Relaxed structures from a DFT study of a Si dangling bond (backed by two Si and one O) near the interface of HfO2/SiO2 on Si(001)

They can include metastable forms and reference structures, such as a clean host or a free molecule. Learned potentials proposed many of the starting structures, and made any amorphous part.

A reaction's end (H6Hf33O130SSi122), relaxed in HSE06:
292
Lattice="10.8885 0 0 0 10.8885 0 1.0762 -0.3654 37.9438" pbc="T T T"
O 2.853 8.187 0.051
O 2.877 2.685 0.155
O 8.262 8.131 0.214
Si 4.027 3.836 0.296
Si 9.441 9.247 0.278
Si 1.601 1.706 0.408
Si 1.881 6.938 0.409
Si 4.039 9.251 0.351
H 5.442 0.248 0.534
Si 7.196 6.94 0.495
Si 7.554 1.836 0.58
Si 9.214 3.59 0.63
H 5.894 10.655 0.895
Si 2.827 0 1.56
Si 0.179 8.097 1.574
Si 8.478 0.013 1.718
Si 5.681 2.78 1.658
Si 2.989 5.406 1.738
Si 5.599 8.13 1.728
Si 8.304 5.373 1.816
Si 0.114 2.728 1.861
Si 4.254 1.349 2.947
Si 9.749 6.77 3.038
Si 1.518 9.498 2.97
Si 7.008 9.537 3.027
Si 1.546 4.114 3.097
Si 4.307 6.764 3.127
Si 9.779 1.272 3.198
Si 6.917 4.093 3.167
Si 5.609 0.001 4.361
Si 2.92 2.695 4.376
Si 8.339 2.686 4.435
Si 8.37 8.147 4.379
Si 2.891 8.166 4.375
Si 5.622 5.444 4.536
Si 0.197 5.459 4.451
Si 0.254 10.804 4.48
Si 4.268 9.52 5.749
Si 1.593 1.338 5.786
Si 6.964 1.335 5.763
Si 4.237 4.048 5.797
Si 9.716 4.065 5.779
Si 1.554 6.822 5.778
Si 7.03 6.815 5.809
Si 9.722 9.477 5.785
Si 8.348 -0.023 7.099
Si 0.201 2.701 7.125
Si 5.626 2.701 7.127
Si 2.897 5.446 7.124
Si 5.639 8.173 7.133
Si 2.939 -0.01 7.153
Si 8.374 5.427 7.158
Si 11.077 8.135 7.154
Si 9.7 1.338 8.466
Si 4.301 1.356 8.514
Si 1.547 4.092 8.481
Si 6.983 4.057 8.488
Si 4.276 6.787 8.483
Si 9.728 6.785 8.528
Si 1.555 9.504 8.489
Si 7.014 9.527 8.491
Si 11.042 -0.043 9.815
Si 8.334 2.686 9.841
Si 2.942 2.764 9.824
Si 5.633 5.424 9.847
Si 2.935 8.159 9.846
Si 5.682 0.005 9.857
Si 11.085 5.421 9.873
Si 8.353 8.158 9.865
Si 1.548 1.359 11.057
Si 9.67 4.065 11.183
Si 1.571 6.801 11.206
Si 6.973 6.796 11.207
Si 4.341 9.515 11.185
Si 7.014 1.34 11.276
Si 4.303 4.087 11.259
Si 9.693 9.518 11.252
Si 2.955 0.069 12.385
Si 11.048 2.635 12.416
Si 5.664 2.713 12.642
Si 8.326 5.445 12.558
Si 2.955 5.5 12.59
Si 5.668 8.163 12.617
Si 11.097 8.157 12.563
Si 8.318 -0.058 12.681
Si 1.518 4.024 13.688
Si 1.657 9.591 13.729
Si 4.266 1.296 13.913
Si 9.772 1.307 13.912
Si 9.718 6.8 13.913
Si 7 4.107 14.01
Si 4.244 6.904 14.036
Si 6.993 9.461 14.136
Si 2.612 2.506 15.048
Si 10.922 5.164 15.044
Si 0.55 0.172 15.144
Si 8.712 2.952 15.168
Si 3.271 8.763 15.202
Si 5.086 10.383 15.213
Si 5.845 5.754 15.299
Si 8.234 7.832 15.449
O 1.555 1.381 15.578
O 9.827 4.069 15.641
O 7.053 6.753 15.745
H 0.818 5.786 16.132
O 3.032 3.323 16.387
O 8.165 2.185 16.502
O 11.201 10.244 16.549
H 5.363 -0.077 16.614
O 5.112 5.399 16.709
O 2.492 8.658 16.673
O 8.905 8.089 16.934
Si 1.287 9.365 17.521
Si 2.577 3.385 17.936
O 6.469 3.547 17.882
Si 7.856 2.721 17.996
O 10.034 5.924 17.981
O 1.061 3.992 18.068
Si 5.308 4.644 18.113
Si 9.788 7.512 18.18
O 11.225 8.251 18.203
O 2.655 1.903 18.549
O 9.216 3.487 18.473
O 3.819 4.204 18.611
Si 10.494 4.504 18.634
O 1.961 10.266 18.683
O 7.456 1.515 18.966
O 5.935 5.565 19.287
Si 2.057 0.768 19.512
O 9.021 7.761 19.616
O 11.444 1.274 19.886
O 6.659 10.092 19.976
O 10.705 4.742 20.206
Si 7.526 0.561 20.253
O 9.119 0.271 20.445
Si 6.375 5.2 20.805
O 2.925 0.61 20.858
Si 10.383 1.044 21.054
O 7.816 4.548 21.088
Si 9.198 8.001 21.213
Hf 5.993 8.814 21.301
O 5.271 4.179 21.442
O 6.37 6.676 21.497
O 7.068 1.224 21.642
O 10.359 8.959 21.606
O 3.245 5.785 21.672
Hf 9.709 4.48 21.823
O 10.03 2.429 21.894
O 4.147 8.253 21.873
O 7.853 8.571 22.031
O 9.314 6.589 22.061
O 2.847 3.174 22.176
Si 3.882 4.395 22.2
O 1.555 7.727 22.154
O 11.034 0.295 22.336
Si 3.015 7.215 22.373
O 5.413 10.278 22.582
Hf 3.134 1.06 22.772
O 11.272 4.823 23.148
Hf 0.696 9.258 23.128
Hf 7.577 6.656 23.321
O 2.592 9.985 23.281
Hf 6.577 0.868 23.532
O 4.887 1.957 23.576
O 1.582 1.841 23.718
O 6.468 5.033 23.828
O 3.836 4.628 23.853
O 8.851 4.888 23.944
Hf 10.434 1.566 23.952
O 8.404 2.007 24.005
O 3.349 7.239 24.044
O 5.878 7.632 24.039
Hf 4.44 9.22 24.132
Hf 1.839 3.852 24.177
Hf 10.421 6.056 24.728
O 11.458 7.853 24.661
O 10.64 10.636 24.738
O 8.723 7.461 24.78
O 6.218 10.176 24.902
Hf 7.495 3.631 25.017
Hf 5.041 5.943 24.991
O 3.712 0.351 25.073
O 11.005 3.084 25.26
O 6.572 1.702 25.529
O 1.373 5.508 25.452
Hf 4.535 2.21 25.709
O 2.712 3.028 25.891
O 5.581 4.031 25.935
Hf 2.153 7.34 26.01
O 3.708 8.795 26.029
O 6.695 6.294 26.332
O 3.752 6.051 26.507
O 8.609 9.79 26.522
O 9.786 6.022 26.604
Hf 6.825 -0.225 26.764
Hf 8.301 7.604 26.784
Hf 10.529 10.449 26.792
O 1.462 0.794 26.863
O 7.984 3.779 26.911
O 1.284 9.144 26.875
Hf 3.023 10.49 26.918
O 9.934 1.477 27.049
Hf 0.941 2.732 27.163
O 4.694 0.92 27.352
O 6.509 8.847 27.578
Hf 6.512 4.944 27.902
O 9.979 7.959 28.017
O 1.938 6.921 28.064
O 7.263 1.162 28.187
O 10.39 3.938 28.199
O 2.247 3.812 28.317
Hf 8.875 2.524 28.379
O 4.912 3.704 28.478
Hf 3.382 5.497 28.49
O 8.03 6.199 28.546
Hf 9.964 5.885 28.745
O 5.22 6.425 28.851
O 2.787 9.727 28.88
O 10.63 10.351 28.873
Hf 0.839 8.535 28.977
Hf 5.598 1.901 29.209
O 0.936 1.893 29.358
O 7.303 3.491 29.411
Hf 5.772 8.361 29.414
O 5.405 10.506 29.659
O 3.736 1.526 29.906
O 11.071 6.967 30.112
Hf 2.37 2.999 30.199
O 9.279 1.899 30.266
O 2.9 5.139 30.373
O 7.387 8.248 30.392
Hf 3.61 10.381 30.539
Hf 10.904 0.514 30.581
O 9.552 4.68 30.747
O 4.433 8.513 30.936
O 0.925 9.385 30.884
O 5.866 2.512 31.249
Hf 7.937 3.271 31.397
O 1.952 0.869 31.609
O 1.079 3.717 31.651
Si 10.602 4.529 31.953
Si 7.73 8.433 31.957
O 3.528 3.42 32.054
O 7.073 4.945 32.088
Hf 11.18 7.895 32.146
O 9.193 7.874 32.2
O 9.897 0.121 32.276
O 2.42 7.249 32.28
O 7.487 9.975 32.352
Si 4.837 2.621 32.514
Hf 2.538 5.222 32.453
O 7.836 1.737 32.63
O 11.263 5.844 32.598
O 3.212 9.864 32.725
O 6.534 7.608 32.774
Si 8.433 0.28 32.931
O 4.252 1.146 32.883
Si 2.746 0.5 33.002
O 4.742 5.986 32.971
Hf 4.065 7.988 33.023
O 9.803 3.626 33.07
Si 6.392 5.963 33.105
O 5.43 3.331 33.856
O 11.188 8.722 33.951
O 1.919 0.813 34.314
O 2.416 5.197 34.413
O 7.202 5.837 34.515
O 8.303 0.127 34.558
Si 10.022 3.488 34.725
O 3.378 7.596 34.852
O 11.529 2.916 35.093
O 8.814 2.58 35.244
O 3.5 2.537 35.347
O 9.674 4.96 35.272
O 9.238 7.491 35.266
Si 5.12 2.819 35.387
Si 10.744 8.141 35.377
O 6.247 1.636 35.537
Si 1.965 1.974 35.452
Si 8.492 6.071 35.48
Si 2.404 6.427 35.455
Si 7.854 1.316 35.554
O 11.794 6.972 35.743
S 5.813 9.166 36.272
O 5.413 3.817 36.645
O 10.799 9.206 36.634
H 7.015 9.683 36.552
O 1.861 1.274 36.908
O 2.79 5.823 36.919
O 8.235 0.862 37.047
O 7.89 5.949 36.982
H 10.76 3.659 37.243
